Relaxed surfaces of AgAl2LiSe4 (I-4)

Miller indices refer to the conventional cell with roughly a = 5.8 Å, c = 10.8 Å. A slab's termination, or an adsorbate's site, needn't be the most stable one. Unless it was free, the lattice is the bulk crystal's, which may come from another functional.

A (101) slab (3 Ag, 6 Al, 3 Li and 12 Se atoms), relaxed in r2SCAN+rVV10 with the first 10 atoms held:
24
Lattice="5.9055 0 0 -2.9528 6.1567 0 0 0 29.1715" pbc="T T F"
Se 1.431 5.341 11.607
Ag 2.953 3.324 12.382
Se 1.306 1.368 13.047
Li 0 5.695 13.678
Se -1.431 3.761 14.498
Al 0 1.908 14.973
Se 1.647 6.152 15.558
Al 2.953 4.278 16.269
Se 1.431 2.509 16.789
Ag 2.953 0.492 17.564
Se 0.93 4.131 7.597
Ag 2.773 5.634 8.114
Li 2.716 2.638 8.576
Se 1.636 0.523 9.401
Al 0.085 4.7 9.704
Se -1.318 2.842 10.352
Al -0.019 0.973 11.101
Se -1.654 4.688 18.207
Li 0.073 3.007 18.909
Se 4.622 0.958 19.605
Al 2.992 5.146 20.2
Al 2.618 1.274 20.754
Se 1.593 3.358 20.92
Se -1.362 5.71 21.875

A (100) slab (4 Ag, 8 Al, 4 Li and 16 Se atoms), relaxed in r2SCAN+rVV10 with the first 12 atoms held:
32
Lattice="5.9055 0 0 0 10.8048 0 0 0 26.3022" pbc="T T F"
Ag 0 0 11.675
Li 2.953 2.701 11.675
Al 0 5.402 11.675
Al 2.953 8.104 11.675
Se 1.431 6.801 12.981
Se 4.6 4.004 13.106
Se 4.259 9.407 13.197
Se 1.522 1.398 13.322
Al 2.953 0 14.627
Al 0 2.701 14.627
Ag 2.953 5.402 14.627
Li 0 8.104 14.627
Se 4.73 4.169 7.025
Se 1.346 1.25 7.359
Li 0.081 5.776 8.39
Al 5.73 2.678 8.468
Ag 3.276 4.797 9.002
Al 2.449 0.358 9.14
Se 4.351 1.37 10.047
Se 1.558 9.228 10.089
Se 1.17 3.959 10.173
Se 4.485 6.8 10.364
Se 4.373 1.398 15.938
Se 1.783 9.362 16.129
Se 1.395 3.826 16.213
Se 4.507 6.773 16.255
Al 0.503 5.76 17.162
Ag 5.583 10.2 17.3
Al 3.129 8.081 17.835
Li 2.872 0.373 17.912
Se 1.607 6.652 18.943
Se 4.128 9.572 19.278

A (101) slab (3 Ag, 6 Al, 3 Li and 12 Se atoms), relaxed in r2SCAN+rVV10 with the first 10 atoms held:
24
Lattice="5.9055 0 0 -2.9528 6.1567 0 0 0 29.1259" pbc="T T F"
Li 0 5.695 11.562
Se -1.431 3.761 12.382
Al 0 1.908 12.857
Se 1.647 6.152 13.442
Al 2.953 4.278 14.153
Se 1.431 2.509 14.674
Ag 2.953 0.492 15.448
Se -1.647 4.692 16.113
Li 0 2.862 16.744
Se 4.475 0.929 17.564
Se 1.439 0.338 7.164
Se 4.528 2.693 8.039
Al -0.413 4.802 8.244
Al -0.018 0.935 8.915
Se 1.471 5.235 9.562
Ag 3.091 3.183 10.188
Se 1.275 1.359 10.907
Al 2.952 5.247 18.035
Se 1.684 3.296 18.615
Al 3.034 1.454 19.426
Se -1.444 5.768 19.812
Ag -0.332 3.342 20.196
Li -0.03 0.526 21.473
Se 3.932 1.925 21.531

A (110) slab (3 Ag, 6 Al, 3 Li and 12 Se atoms), relaxed in r2SCAN+rVV10 with the first 8 atoms held:
24
Lattice="6.8282 0 0 -1.7206 6.6078 0 0 0 25.0809" pbc="T T F"
Se -0.668 5.683 11.376
Li 3.414 0 11.529
Al -0.86 3.304 11.529
Se 3.714 2.519 11.682
Se 0.264 2.628 13.528
Ag 0 0 13.617
Al 2.554 3.304 13.617
Se 2.631 5.69 13.705
Se 3.671 2.377 6.857
Se -0.613 5.995 7.437
Li 5.829 3.41 7.581
Al 3.162 0.447 7.934
Ag 2.764 2.999 9.203
Se 2.81 5.768 9.382
Al 5.068 6.591 9.433
Se 0.138 2.37 9.576
Se 3.678 2.365 15.5
Al 1.695 6.602 15.721
Li -0.785 3.269 15.862
Se -0.564 5.797 15.875
Al 6.547 0.383 17.3
Ag 2.113 3.394 17.276
Se 2.764 5.942 17.737
Se -0.061 2.455 18.165

A (102) slab (6 Ag, 12 Al, 6 Li and 24 Se atoms), relaxed in r2SCAN+rVV10 with the first 16 atoms held:
48
Lattice="5.9055 0 0 0 16.0077 0 0 0 24.5956" pbc="T T F"
Se 1.431 3.627 11.186
Se 1.647 7.472 11.2
Ag 2.953 1.468 11.266
Al 2.953 5.47 11.266
Al 2.953 9.472 11.266
Li 2.953 13.474 11.266
Se 1.306 15.409 11.262
Se 1.522 11.379 11.416
Se 4.384 9.452 13.179
Se 4.6 13.297 13.193
Li 0 3.291 13.259
Se 4.259 5.226 13.255
Ag 0 7.293 13.259
Al 0 11.295 13.259
Al 0 15.297 13.259
Se 4.475 1.196 13.409
Se 1.762 11.835 6.862
Se 1.3 8.05 6.959
Se 1.111 3.75 7.102
Se 1.392 15.647 7.363
Li 2.672 1.926 7.573
Ag 2.425 5.861 7.794
Al 2.487 9.76 7.782
Al 2.606 13.757 7.882
Li 0.034 7.59 9.09
Ag 0.299 11.632 9.068
Se 4.586 1.678 9.212
Al 0.092 3.683 9.155
Se 4.485 13.716 9.248
Se 4.291 9.691 9.289
Al 5.882 15.733 9.3
Se 4.472 5.564 9.432
Se 1.661 3.078 15.145
Se 1.477 15.202 15.146
Se 1.325 11.181 15.231
Al 2.959 5.032 15.255
Se 1.642 7.085 15.343
Li 2.915 9.24 15.279
Al 3.022 1.054 15.367
Ag 3.309 13.202 15.521
Al 5.499 7.089 16.422
Ag 5.54 2.716 16.67
Al 5.434 11.14 16.746
Li 5.606 15.048 17.047
Se 4.399 5.183 17.143
Se 4.51 9.029 17.28
Se 3.99 0.89 17.451
Se 4.48 12.873 17.808
